Relaxed surfaces of SbIrS (P213)

Miller indices refer to the conventional cell with roughly a = 6.0 Å. A slab's termination, or an adsorbate's site, needn't be the most stable one. Unless it was free, the lattice is the bulk crystal's, which may come from another functional.

A (100) slab (8 Ir, 8 S and 8 Sb atoms), relaxed in r2SCAN+rVV10:
24
Lattice="6.0524 0 0 0 6.0524 0 0 0 24.8815" pbc="T T F"
Sb 2.183 2.185 7.095
S 0.675 5.253 7.307
Ir 5.967 3.129 7.94
Ir 2.808 5.983 8.186
S 3.68 3.718 8.525
Sb 5.248 0.741 8.6
S 2.309 0.757 10.212
Sb 0.74 3.8 10.212
Ir 3.089 2.963 10.84
Ir 0.055 0.112 10.992
S 5.334 2.341 11.624
Sb 3.757 5.334 11.663
Sb 2.295 2.308 13.219
S 0.719 5.367 13.257
Ir 5.997 3.138 13.889
Ir 2.964 5.989 14.041
Sb 5.312 0.774 14.67
S 3.743 3.783 14.669
Sb 0.804 3.767 16.281
S 2.372 0.692 16.356
Ir 3.244 2.957 16.696
Ir 0.085 0.103 16.941
S 5.378 2.227 17.575
Sb 3.869 5.211 17.787

A (211) slab (20 Ir, 20 S and 20 Sb atoms), relaxed in r2SCAN+rVV10 with the first 24 atoms held:
60
Lattice="8.5594 0 0 0 10.4831 0 0 0 26.1926" pbc="T T F"
S 3.283 1.34 10.921
Sb 1.091 9.164 10.866
Ir 4.173 6.945 11.435
Ir 0 6.945 11.62
Sb 5.328 2.175 12.102
S 7.417 4.834 12.156
S 0 1.34 12.648
Ir 2.14 0.131 12.732
Sb 2.14 3.957 12.732
S 2.14 6.463 12.732
Ir 6.527 10.439 12.67
Sb 4.28 9.164 12.757
Sb 5.371 5.67 13.337
S 7.562 8.329 13.392
Ir 8.452 3.451 13.906
Ir 4.28 3.451 14.091
S 3.137 1.34 14.627
Sb 1.049 9.164 14.573
Ir 2.247 6.945 15.141
S 4.28 8.329 15.119
Sb 6.42 0.463 15.203
S 6.42 2.968 15.203
Sb 0 5.67 15.227
Ir 6.42 7.12 15.203
Sb 5.325 9.264 7.005
S 7.083 0.794 7.123
Sb 2.151 0.42 7.647
Sb 4.257 5.981 7.722
S 0.031 8.317 7.723
Ir 6.578 7.1 7.834
S 2.916 2.935 7.882
Ir 2.088 7.325 8.055
S 7.519 4.948 8.409
Sb 5.336 2.013 8.516
Ir 8.441 10.466 8.942
Ir 4.215 10.303 9.179
Sb 1.003 5.617 9.612
S 3.144 8.286 9.772
S 4.321 4.888 10.113
Sb 0.049 2.199 10.214
Ir 2.343 3.454 10.17
Ir 6.432 3.648 10.223
Sb 6.426 7.49 10.298
S 6.425 9.956 10.298
Sb 1.08 2.164 15.814
S 3.375 4.817 15.812
Ir 4.14 10.45 16.416
Ir 0.011 10.421 16.596
Sb 5.491 5.668 17.119
S 7.391 8.312 17.118
Ir 2.089 3.83 17.417
Ir 6.789 3.397 17.488
Sb 2.077 7.309 17.662
S 2.08 9.903 17.67
Ir 8.314 5.986 17.815
Sb 4.194 2.259 17.911
S 7.373 1.206 18.187
Sb 5.311 9.218 18.391
S 0.186 3.977 18.719
Ir 4.248 6.949 18.892

A (110) slab (12 Ir, 12 S and 12 Sb atoms), relaxed in r2SCAN+rVV10:
36
Lattice="6.0524 0 0 0 8.5594 0 0 0 27.0136" pbc="T T F"
S 0.793 1.37 7.198
S 5.282 5.557 8.124
Ir 3.185 6.439 8.17
Sb 0.89 7.547 8.277
Ir 2.785 1.807 8.368
Sb 2.243 4.223 9.045
Sb 5.263 2.089 9.133
Ir 5.994 4.402 10.207
Sb 3.801 7.545 10.33
S 2.315 0.995 10.417
Ir 0.088 0.026 10.49
S 3.704 4.272 11.217
S 0.712 6.392 11.441
Ir 3.094 2.147 12.337
Sb 0.728 3.207 12.395
Ir 2.939 6.292 12.415
S 5.343 1.165 12.474
Sb 2.276 0 13.544
Sb 5.302 6.419 13.47
S 2.317 5.254 14.54
Ir 5.965 0.127 14.598
Sb 3.754 3.213 14.618
Ir 0.068 4.272 14.676
S 3.738 0.027 15.572
S 0.678 2.147 15.797
Ir 3.114 6.394 16.523
S 5.342 5.424 16.597
Sb 0.775 7.434 16.684
Ir 2.968 2.017 16.806
Sb 2.237 4.331 17.88
Sb 5.27 2.197 17.968
Ir 5.811 4.612 18.645
Sb 3.916 7.432 18.736
Ir 0.159 8.54 18.843
S 2.256 0.862 18.89
S 3.82 5.05 19.815

A (201) slab (16 Ir, 16 S and 16 Sb atoms), relaxed in r2SCAN+rVV10:
48
Lattice="6.0524 0 0 0 13.5336 0 0 0 24.5108" pbc="T T F"
Sb 0.806 9.152 7.049
Sb 5.846 12.806 7.067
Ir 3.17 8.099 7.559
S 5.328 7.277 7.806
Ir 5.628 1.643 7.898
S 0.917 3.558 7.886
S 3.491 1.534 8.47
S 2.268 11.886 8.575
Ir 0.061 10.959 8.905
Ir 2.971 3.801 9.003
Sb 2.275 6.366 9.156
Sb 3.731 9.946 9.159
Sb 5.384 4.341 9.794
Sb 0.667 0.971 10.051
Ir 5.996 6.86 10.12
Ir 3.018 13.491 10.195
S 0.662 9.178 10.554
S 5.259 12.58 10.595
S 3.737 7.067 11.088
S 2.391 3.651 11.253
Ir 2.897 9.384 11.56
Ir 0.099 2.762 11.747
Sb 3.787 1.697 11.98
Sb 2.239 11.839 12.008
Sb 0.761 6.423 12.531
Sb 5.265 9.815 12.502
Ir 3.125 5.358 12.764
Ir 5.923 12.27 12.951
S 5.417 4.469 13.257
S 0.711 1.053 13.423
S 2.232 9.074 13.916
S 3.688 12.475 13.957
Ir 6.044 8.163 14.315
Ir 2.97 1.26 14.391
Sb 3.694 7.149 14.46
Sb 2.358 3.779 14.717
Sb 5.301 1.754 15.355
Sb 0.705 11.708 15.351
Ir 5.997 4.319 15.508
Ir 3.088 10.695 15.606
S 5.294 9.768 15.935
S 0.465 6.586 16.041
S 3.943 4.562 16.625
Ir 2.602 6.477 16.613
S 2.302 0.843 16.705
Ir 0.144 0.021 16.952
Sb 2.82 8.847 17.444
Sb 3.832 12.502 17.462

A (311) slab (24 Ir, 24 S and 24 Sb atoms), relaxed in r2SCAN+rVV10 with the first 27 atoms held:
72
Lattice="8.5594 0 0 4.2797 14.1941 0 0 0 24.855" pbc="T T F"
S 3.137 6.796 10.396
S 7.562 13.893 10.396
Sb 6.42 5.832 10.81
S 6.42 8.3 11.246
Sb 5.328 0.316 11.704
Sb 9.651 7.413 11.704
Sb 8.559 10.955 11.74
Ir 4.173 5.129 11.877
Ir 10.806 12.226 11.877
Ir 6.42 12.388 11.969
Ir 8.559 5.097 12.06
S 4.28 13.593 12.096
S 7.417 2.925 12.22
S 3.283 10.022 12.22
Sb 2.14 1.961 12.635
S 2.14 4.429 13.071
Sb 5.371 3.542 13.529
Sb 5.328 10.639 13.529
Sb 4.28 7.084 13.565
Ir 8.452 1.258 13.702
Ir 6.527 8.355 13.702
Ir 10.699 8.516 13.793
Ir 4.28 1.226 13.885
S 8.559 9.722 13.921
S 7.562 6.151 14.045
S 7.417 13.248 14.045
Sb 10.699 12.284 14.459
Sb 6.368 13.449 7.22
S 2.792 1.701 7.73
Sb 4.243 4.612 7.925
Sb 4.672 7.606 7.935
Sb 5.275 0.812 7.962
Ir 6.577 5.812 8.322
S 8.561 7.068 8.433
Ir 4.124 12.879 8.418
Ir 2.195 6.182 8.489
S 7.431 10.55 8.548
S 7.489 3.678 8.556
Ir 8.434 12.764 8.68
Sb 10.681 9.662 8.803
S 10.675 12.128 9.452
Sb 9.583 4.198 9.82
Sb 8.583 0.696 9.91
Sb 5.415 11.205 9.854
Ir 8.46 8.969 10.044
Ir 2.297 1.918 10.053
Ir 6.364 2.062 10.06
S 4.297 3.323 10.212
Ir 4.201 8.911 10.216
S 6.382 0.559 14.874
Sb 5.356 13.858 15.299
Ir 2.36 4.355 15.422
Sb 9.705 6.718 15.407
Sb 8.617 3.137 15.474
Ir 8.4 11.568 15.548
Ir 4.263 11.586 15.726
Ir 6.457 4.54 15.753
S 3.042 9.615 15.842
S 3.433 2.219 15.854
Ir 3.908 7.542 16.02
S 4.27 5.35 16.187
Sb 6.308 8.466 16.277
S 6.324 10.896 16.752
Ir 6.623 0.296 17.114
Ir 2.201 0.907 17.174
Sb 9.546 10.024 17.258
Sb 8.507 13.53 17.271
Sb 5.52 2.681 17.397
Ir 8.416 7.613 17.41
S 8.569 1.667 17.592
S 7.457 5.635 17.565
S 11.718 12.357 17.748

A (221) slab (24 Ir, 24 S and 24 Sb atoms), relaxed in r2SCAN+rVV10 with the first 28 atoms held:
72
Lattice="8.5594 0 0 4.2797 12.8391 0 0 0 27.5707" pbc="T T F"
S 7.562 5.041 11.802
Sb 6.42 8.224 11.77
Ir 6.527 12.054 12.012
Ir 10.699 12.233 11.962
S 2.14 3.137 12.341
Sb 9.608 6.405 12.284
S 7.417 1.475 12.811
Sb 4.28 11.063 12.819
Ir 4.173 8.488 13.021
S 4.28 6.039 13.212
Ir 8.559 8.595 13.172
Sb 5.371 2.839 13.293
Sb 2.14 1.091 13.787
S 7.562 10.748 13.82
Ir 2.247 4.922 14.029
Ir 6.42 5.1 13.979
Sb 9.608 12.112 14.302
S 10.699 8.843 14.358
Sb 8.559 3.93 14.836
S 7.417 7.181 14.828
Ir 8.452 1.355 15.038
Ir 4.28 1.462 15.19
S 4.28 11.745 15.23
Sb 5.371 8.545 15.311
S 3.283 3.615 15.837
Sb 10.699 6.798 15.805
Ir 10.806 10.628 16.047
Ir 6.42 10.806 15.997
S 8.64 0.682 7.033
Sb 5.512 11.221 7.195
Sb 10.624 9.022 7.985
Ir 2.105 0.853 8.092
Ir 6.684 0.484 8.205
Sb 4.773 7.432 8.488
Sb 8.595 12.413 8.744
S 3.141 2.79 8.827
Sb 9.671 4.307 9.11
Ir 8.419 9.843 9.12
S 8.433 7.455 9.24
Ir 4.254 10.002 9.164
Sb 6.426 2.676 9.533
S 11.855 12.101 9.83
Ir 10.716 6.702 9.859
Ir 6.532 6.353 10.103
Sb 1.017 0.724 10.339
S 6.394 10.265 10.331
Sb 4.249 5.332 10.759
S 3.128 8.656 10.866
Ir 4.183 2.76 10.988
Ir 8.55 2.948 11.117
S 4.288 0.335 11.182
Sb 9.638 9.997 11.314
Sb 5.374 4.927 16.34
S 6.377 1.67 16.362
S 3.132 0.049 16.772
Ir 8.307 7.111 16.95
Sb 8.572 9.697 17.023
Ir 4.344 7.116 17.236
Sb 1.132 1.49 17.276
S 8.514 4.643 17.321
Ir 2.244 3.733 17.839
S 3.235 9.189 17.848
Sb 10.667 12.444 17.858
Ir 6.567 3.283 17.952
S 6.399 7.477 18.215
Sb 5.303 10.506 18.326
S 2.779 5.883 18.464
Ir 8.3 12.77 18.825
Sb 4.255 2.532 19.01
Ir 0.083 0.127 19.132
S 7.534 2.004 19.601
S 6.408 12.436 19.982

A (111) slab (24 Ir, 24 S and 24 Sb atoms), relaxed in r2SCAN+rVV10 with the first 30 atoms held:
72
Lattice="8.5594 0 0 0 14.8253 0 0 0 24.8031" pbc="T T F"
S 0.997 3.047 10.654
S 6.42 5.026 10.654
S 1.143 6.753 10.654
S 5.277 10.459 10.654
S 2.14 12.438 10.654
S 5.422 14.166 10.654
Sb 7.511 1.866 11.49
Sb 3.188 5.572 11.49
Sb 6.42 7.388 11.49
Sb 3.231 9.278 11.49
Sb 7.468 12.984 11.49
Sb 2.14 14.801 11.49
S 4.28 2.471 12.283
S 0 9.884 12.283
Ir 4.387 0.062 12.765
Ir 2.14 3.583 12.765
Ir 6.313 3.768 12.765
Ir 0.107 7.474 12.765
Ir 6.42 10.995 12.765
Ir 2.033 11.181 12.765
Ir 0 0 12.94
Ir 4.28 7.413 12.94
Sb 0 4.942 13.272
Sb 4.28 12.354 13.272
S 6.42 0.084 14.149
S 1.143 1.811 14.149
S 5.277 5.517 14.149
S 2.14 7.497 14.149
S 5.422 9.224 14.149
S 0.997 12.93 14.149
S 5.621 0 7.278
S 1.426 2.522 7.333
S 1.491 12.384 7.281
Sb 6.405 12.386 7.828
Sb 7.532 3.156 7.907
Sb 2.13 4.923 7.875
Sb 3.143 10.502 7.9
Sb 8.197 7.316 8.205
Sb 3.27 14.153 8.152
S 8.536 0.039 8.726
S 4.282 7.45 8.855
Ir 0.1 12.544 9.25
Ir 6.447 1.12 9.255
Ir 2 1.289 9.284
Ir 4.326 5.086 9.332
Ir 2.074 8.528 9.283
Ir 6.269 8.696 9.359
Ir 0.013 5.002 9.475
Ir 4.341 12.264 9.49
Sb 4.281 2.513 9.668
Sb 8.52 9.993 9.702
Sb 3.149 0.54 14.956
Sb 6.434 2.461 15.004
Sb 3.263 4.295 14.999
Sb 2.169 9.865 14.969
Sb 7.44 11.776 15.014
Sb 7.528 8.112 15.05
S 8.527 4.997 15.835
S 4.292 12.361 15.858
Ir 6.388 6.068 16.006
Ir 2.057 6.253 16.027
Ir 4.445 9.913 16.028
Ir 0.209 2.555 16.079
Ir 2.046 13.377 16.126
Ir 6.299 13.802 16.155
Ir 4.205 2.301 16.436
Ir 0.102 10.018 16.383
Sb 4.289 7.413 16.819
Sb 0.036 0.058 16.881
S 2.177 3.084 17.245
S 5.294 0.616 17.409
S 1.254 11.622 17.419

A (320) slab (28 Ir, 28 S and 28 Sb atoms), relaxed in r2SCAN+rVV10:
84
Lattice="6.0524 0 0 0 21.8223 0 0 0 25.6222" pbc="T T F"
S 0.795 5.27 7.017
S 5.271 0.73 7.192
Ir 3.176 1.635 7.395
Sb 5.621 18.71 7.625
Sb 0.865 2.685 7.687
Sb 4 15.68 7.732
Sb 2.271 21.096 7.889
S 1.264 14.615 7.971
Ir 2.706 5.522 8.326
S 3.543 12.289 8.289
S 3.093 18.164 8.271
Ir 5.491 13.408 8.614
S 5.172 9.193 8.835
Ir 0.133 16.393 8.843
Ir 3.044 10.146 8.971
Ir 6.003 21.018 9.017
Sb 5.208 5.623 9.077
Sb 0.631 11.155 9.207
Sb 2.186 7.741 9.549
Sb 3.769 2.348 9.715
Ir 2.984 14.195 9.707
Ir 0.057 3.344 10.039
S 3.727 20.796 9.985
S 2.27 4.335 10.189
S 0.698 1.015 10.574
Ir 5.909 7.643 10.626
Ir 3.15 18.512 10.641
S 5.307 17.503 10.655
Sb 0.764 19.476 10.896
Sb 5.224 14.085 11.034
Sb 3.719 10.75 11.342
Sb 2.237 16.17 11.272
Ir 2.928 0.73 11.527
S 3.68 7.342 11.608
Ir 0.026 11.721 11.686
S 2.239 12.748 11.695
S 5.322 4.059 12.221
S 0.633 9.387 12.208
Ir 3.074 5.056 12.29
Sb 0.691 6.085 12.534
Ir 5.938 16.091 12.497
Sb 5.293 0.633 12.559
Sb 2.267 2.724 13.063
Ir 2.912 9.088 13.125
Sb 3.717 19.094 13.088
Ir 0.048 20.124 13.332
S 3.659 15.793 13.414
S 2.296 21.121 13.401
S 5.266 12.432 13.928
Ir 3.052 13.459 13.937
S 0.654 17.838 14.014
Ir 5.954 2.627 14.095
Sb 5.263 9.01 14.35
Sb 0.693 14.43 14.28
Sb 2.198 11.095 14.588
Sb 3.79 5.704 14.726
S 3.725 2.343 15.048
Ir 0.123 6.667 14.981
S 2.281 7.676 14.967
Ir 2.883 17.536 14.996
S 5.296 20.844 15.433
Ir 3.083 0.013 15.583
S 0.701 4.384 15.637
Sb 0.743 1.009 15.907
Ir 6.011 10.984 15.915
Sb 5.212 17.438 16.073
Sb 3.657 14.024 16.415
Sb 2.182 19.556 16.545
Ir 2.977 4.161 16.605
Ir 0.018 15.034 16.651
Ir 3.159 8.787 16.779
S 2.146 15.986 16.787
Ir 2.465 11.771 17.008
S 0.516 12.89 17.333
Ir 5.732 19.657 17.296
S 0.067 7.016 17.351
Sb 5.297 4.083 17.733
S 4.291 10.565 17.651
Sb 3.891 0.673 17.935
Sb 0.973 9.499 17.891
Sb 2.595 6.47 17.997
Ir 0.15 1.722 18.227
S 2.245 2.627 18.43
S 3.821 19.909 18.605

A (311) slab (24 Ir, 24 S and 24 Sb atoms), relaxed in r2SCAN+rVV10 with the first 28 atoms held:
72
Lattice="8.5594 0 0 4.2797 14.1941 0 0 0 25.2692" pbc="T T F"
Ir 8.559 12.839 10.649
S 8.559 7.141 10.686
S 7.562 3.57 10.81
S 7.417 10.668 10.81
Sb 10.699 9.704 11.224
S 10.699 12.171 11.66
Sb 9.608 4.187 12.118
Sb 5.371 11.284 12.118
Sb 8.559 0.632 12.155
Ir 2.247 1.903 12.292
Ir 8.452 9 12.292
Ir 6.42 2.065 12.383
S 4.28 3.27 12.511
Ir 4.28 8.968 12.474
S 3.137 6.796 12.635
S 7.562 13.893 12.635
Sb 6.42 5.832 13.049
S 6.42 8.3 13.485
Sb 5.328 0.316 13.943
Sb 9.651 7.413 13.943
Sb 8.559 10.955 13.98
Ir 4.173 5.129 14.116
Ir 10.806 12.226 14.116
Ir 6.42 12.388 14.208
Ir 8.559 5.097 14.299
S 4.28 13.593 14.335
S 7.417 2.925 14.459
S 3.283 10.022 14.459
Sb 6.404 3.182 7.617
S 6.998 11.836 7.557
S 7.093 5.646 8.162
Sb 9.502 12.053 8.294
Sb 9.559 4.749 8.357
Sb 8.387 8.621 8.473
Ir 10.685 9.698 8.729
Ir 4.162 2.584 8.792
S 4.094 10.989 8.8
S 7.441 0.309 8.977
S 3.155 7.554 8.979
Ir 6.277 10.03 8.956
Ir 8.476 2.482 9.084
Sb 6.415 13.426 9.458
S 2.124 1.808 9.701
Sb 5.256 8.042 10.241
Sb 5.423 0.944 10.267
Sb 4.287 4.581 10.322
Ir 6.557 5.776 10.488
Ir 2.061 5.94 10.484
Ir 4.133 12.854 10.452
Sb 2.079 1.983 14.91
S 2.101 4.444 15.241
Sb 5.355 3.549 15.727
Ir 6.608 8.231 15.82
Sb 5.413 10.585 15.808
Sb 4.309 7.028 15.887
Ir 8.394 1.256 15.982
Ir 4.281 1.244 16.063
Ir 10.692 8.406 16.159
S 7.662 6.089 16.265
S 7.284 13.513 16.297
Ir 8.152 11.441 16.426
S 8.517 9.248 16.567
Sb 10.559 12.314 16.689
S 6.289 0.597 17.09
Ir 2.38 4.507 17.44
Ir 6.53 4.721 17.608
Sb 8.673 3.226 17.744
Sb 5.132 13.773 17.719
Sb 9.676 6.664 17.821
Ir 4.071 11.387 17.787
S 3.115 9.42 18.05
S 4.395 5.636 18.055

A (111) slab (12 Ir, 12 S and 12 Sb atoms), relaxed in r2SCAN+rVV10 with the first 12 atoms held:
36
Lattice="8.5594 0 0 4.2797 7.4127 0 0 0 23.9679" pbc="T T F"
Sb 6.42 0.025 10.654
Sb 1.091 1.841 10.654
Sb 5.328 5.547 10.654
S 8.559 4.942 11.448
Ir 6.527 3.645 11.93
Ir 10.699 3.83 11.93
Ir 8.452 7.351 11.93
Ir 0 0 12.104
Sb 4.28 2.471 12.436
S 7.562 1.895 13.314
S 11.696 5.601 13.314
S 6.42 7.329 13.314
Sb 4.628 0.161 7.341
Sb 2.106 3.324 7.341
Sb 6.106 3.927 7.341
S 0 0 7.959
Ir 8.404 2.416 8.452
Ir 10.824 6.07 8.452
Ir 6.45 6.339 8.452
Ir 4.28 2.471 8.603
Sb 8.559 4.942 8.973
S 3.106 0.689 9.819
S 6.41 2.346 9.819
S 3.323 4.378 9.819
Sb 9.656 3.039 14.174
Sb 6.364 4.943 14.174
Sb 9.659 6.843 14.174
S 4.28 2.471 14.994
Ir 2.307 1.011 15.277
Ir 6.531 1.492 15.277
Ir 4.002 4.91 15.277
Ir 8.559 4.942 15.632
Sb 0 0 16.128
S 7.352 3.169 16.573
S 10.698 4.782 16.573
S 7.628 6.874 16.573

A (302) slab (28 Ir, 28 S and 28 Sb atoms), relaxed in r2SCAN+rVV10:
84
Lattice="6.0524 0 0 0 21.8223 0 0 0 26.1124" pbc="T T F"
S 1.544 3.241 6.945
Sb 0.715 8.604 7.637
Ir 0 2.005 7.93
Sb 2.148 13.477 7.942
S 2.312 19.366 7.893
Ir 3.081 7.492 8.04
Sb 5.402 11.966 7.989
S 3.936 1.08 8.205
S 5.239 6.634 8.176
Sb 3.867 17.337 8.151
Ir 0.186 18.425 8.482
Ir 2.73 3.088 8.913
Ir 6.019 14.331 8.981
Sb 2.139 5.6 9.423
Ir 3.201 20.968 9.546
Sb 0.863 0.27 9.554
S 2.184 11.139 9.578
S 0.74 16.499 9.587
Ir 0.008 10.12 9.731
Sb 5.195 3.491 9.84
S 3.728 14.413 9.829
S 5.373 20.022 9.803
Sb 3.684 9.104 9.86
Ir 5.874 5.975 10.433
Ir 2.963 16.621 10.518
Sb 2.316 19.074 11.112
S 2.341 2.638 11.206
S 0.607 8.197 11.159
Sb 0.694 13.581 11.288
S 3.628 6.056 11.436
Ir 3.045 12.554 11.372
Sb 3.803 0.613 11.615
Ir 0.075 1.698 11.56
S 5.259 11.604 11.614
Sb 5.298 16.989 11.566
Ir 2.848 8.299 12.189
Ir 6.008 19.432 12.162
Sb 0.674 5.216 12.774
Ir 3.046 4.168 12.9
Sb 2.198 10.698 12.935
S 2.276 16.068 12.857
S 0.734 21.623 12.956
Sb 5.225 8.606 13.177
Ir 0.019 15.136 13.213
S 3.76 19.504 13.156
S 5.302 3.236 13.256
Sb 3.701 14.088 13.338
Ir 5.874 11.005 13.924
Ir 2.982 21.695 13.951
Sb 2.272 2.315 14.546
S 2.233 7.7 14.499
Sb 0.777 18.691 14.497
Ir 3.101 17.606 14.553
Ir 0.019 6.75 14.741
S 0.602 13.249 14.677
Sb 3.72 5.723 14.825
S 5.367 16.667 14.907
Sb 5.342 0.23 15.001
S 3.633 11.107 14.953
Ir 5.989 2.683 15.594
Ir 2.848 13.329 15.679
S 0.702 4.891 16.284
Sb 0.658 10.2 16.253
Sb 2.169 15.813 16.272
S 2.347 21.104 16.31
Ir 3.034 9.184 16.381
S 3.766 2.805 16.526
S 5.21 8.165 16.534
Sb 3.889 19.035 16.558
Ir 0.175 20.158 16.567
Sb 5.165 13.704 16.689
Ir 2.993 4.974 17.132
Ir 5.757 16.217 17.199
Ir 3.213 0.879 17.631
S 2.213 12.67 17.936
S 0.91 18.225 17.908
Sb 0.841 1.967 17.962
Sb 2.376 7.338 18.123
Ir 0.055 11.813 18.073
Sb 5.174 5.828 18.171
Ir 3.026 17.299 18.183
S 5.338 21.76 18.22
Sb 3.741 10.7 18.475
S 4.57 16.063 19.167

A (302) slab (28 Ir, 28 S and 28 Sb atoms), relaxed in r2SCAN+rVV10:
84
Lattice="6.0524 0 0 0 21.8223 0 0 0 26.1124" pbc="T T F"
S 1.574 3.211 6.931
Sb 0.765 8.541 7.707
Sb 2.113 14.119 7.698
Ir 0.009 2.021 7.937
S 2.256 19.39 7.886
Sb 5.926 12.093 7.991
Ir 3.112 7.448 8.072
S 3.93 1.095 8.188
S 5.259 6.607 8.225
Sb 3.817 17.37 8.193
Ir 0.145 18.459 8.449
Ir 2.718 3.097 8.935
Ir 5.897 14.481 8.964
Sb 2.139 5.585 9.472
S 2.286 11.066 9.549
Ir 3.182 20.971 9.539
Sb 0.849 0.286 9.554
S 0.683 16.582 9.614
Ir 0.072 10.108 9.738
Sb 5.184 3.491 9.849
S 3.622 14.416 9.793
S 5.351 20.039 9.809
Sb 3.724 9.085 9.899
Ir 5.88 5.967 10.483
Ir 2.897 16.669 10.537
Sb 2.285 19.109 11.132
S 2.32 2.644 11.222
S 0.622 8.186 11.198
Sb 0.672 13.599 11.214
Ir 3.027 12.549 11.297
S 3.629 6.044 11.483
Sb 3.778 0.622 11.613
Ir 0.055 1.698 11.568
S 5.259 11.608 11.56
Sb 5.241 17.007 11.581
Ir 2.871 8.274 12.224
Ir 5.975 19.443 12.17
Sb 0.658 5.219 12.833
S 2.248 16.079 12.846
Ir 3.03 4.165 12.937
Sb 2.213 10.696 12.895
S 0.708 21.62 12.952
Sb 5.239 8.608 13.218
Ir 0.003 15.139 13.175
S 3.734 19.506 13.16
S 5.274 3.225 13.267
Sb 3.684 14.085 13.279
Ir 5.898 11.03 13.888
Ir 2.949 21.684 13.942
Sb 2.215 2.297 14.532
Ir 3.081 17.606 14.544
Sb 0.752 18.683 14.5
S 2.233 7.696 14.552
S 0.603 13.261 14.629
Ir 0.001 6.755 14.815
Sb 3.698 5.705 14.898
S 3.648 11.118 14.914
S 5.346 16.66 14.891
Sb 5.311 0.196 14.981
Ir 5.924 2.636 15.576
Ir 2.853 13.337 15.629
Sb 0.698 10.22 16.214
S 0.595 4.888 16.32
Sb 2.158 15.813 16.263
S 2.325 21.087 16.303
Ir 3.098 9.196 16.375
S 3.709 2.723 16.499
S 5.312 8.238 16.563
Sb 5.166 13.72 16.641
Sb 3.875 19.018 16.559
Ir 0.156 20.155 16.574
Ir 2.871 4.824 17.148
Ir 5.744 16.207 17.177
Ir 3.171 0.845 17.663
Sb 0.791 1.935 17.919
S 2.233 12.697 17.887
S 0.904 18.209 17.925
Ir 0.086 11.856 18.04
Sb 2.9 7.212 18.122
Ir 3.036 17.284 18.176
S 5.282 21.737 18.226
Sb 5.139 5.186 18.415
Sb 3.791 10.763 18.406
S 4.6 16.093 19.181

A (320) slab (28 Ir, 28 S and 28 Sb atoms), relaxed in r2SCAN+rVV10:
84
Lattice="6.0524 0 0 0 21.8223 0 0 0 26.9517" pbc="T T F"
S 3.164 7.217 7.533
Ir 2.939 0.469 7.595
S 5.235 3.918 7.891
Sb 0.583 6.097 8.024
Sb 5.48 0.55 8.08
Ir 3.222 5.045 8.057
Sb 3.927 19.043 8.551
Sb 2.286 2.67 8.692
Ir 2.893 8.906 8.982
S 3.894 15.621 9.105
Ir 0.128 20.125 9.23
S 2.392 21.014 9.282
Sb 5.432 9.069 9.638
S 5.101 12.529 9.583
S 0.868 17.787 9.551
Ir 5.977 2.555 9.719
Ir 3.024 13.582 9.675
Sb 0.539 14.516 9.881
Sb 2.21 11.131 10.211
Sb 3.826 5.677 10.417
Ir 3.07 17.486 10.482
Ir 0.131 6.696 10.571
S 3.757 2.276 10.716
S 2.33 7.674 10.756
S 0.72 4.384 11.225
S 5.364 20.851 11.204
Ir 5.913 11.031 11.318
Ir 3.134 21.819 11.367
Sb 5.406 17.446 11.519
Sb 0.764 1.025 11.634
Sb 3.77 14.113 12.046
Sb 2.328 19.46 12.052
Ir 2.966 4.069 12.212
S 3.683 10.72 12.287
Ir 0.096 15.111 12.33
S 2.339 16.092 12.403
S 5.361 7.419 12.809
Ir 3.093 8.415 12.901
S 0.724 12.796 12.89
Ir 5.998 19.415 13.093
Sb 5.335 3.989 13.24
Sb 0.729 9.438 13.155
Sb 2.308 6.083 13.712
Sb 3.755 0.634 13.797
Ir 2.972 12.479 13.859
Ir 0.067 1.657 14.051
S 2.334 2.653 14.143
S 3.75 19.098 14.061
S 5.366 15.803 14.549
Ir 3.122 16.783 14.622
Ir 5.992 6.003 14.74
S 0.657 21.174 14.665
Sb 5.354 12.434 14.9
Sb 0.744 17.781 14.906
Sb 3.79 9.047 15.318
Sb 2.38 14.448 15.433
Ir 0.108 10.075 15.585
Ir 2.887 20.863 15.634
S 3.746 5.687 15.727
S 2.337 11.043 15.747
S 5.356 2.398 16.196
S 0.731 7.796 16.236
Ir 3.157 3.375 16.381
Sb 0.799 4.395 16.535
Ir 0.044 14.408 16.47
Sb 5.236 20.763 16.741
Sb 3.565 17.378 17.071
Ir 2.951 7.517 17.233
Sb 2.406 1.002 17.313
Ir 6.05 18.312 17.277
S 3.895 14.107 17.4
S 2.074 19.365 17.369
S 5.418 10.88 17.67
Ir 3.154 11.769 17.722
S 0.868 16.273 17.847
Ir 5.92 1.166 17.97
Sb 5.312 7.402 18.26
Sb 0.901 12.851 18.401
Sb 3.609 3.974 18.928
Ir 0.196 5.027 18.894
Sb 2.453 9.522 18.872
S 2.209 6.154 19.061
S 0.137 2.855 19.418
Ir 5.966 9.603 19.357
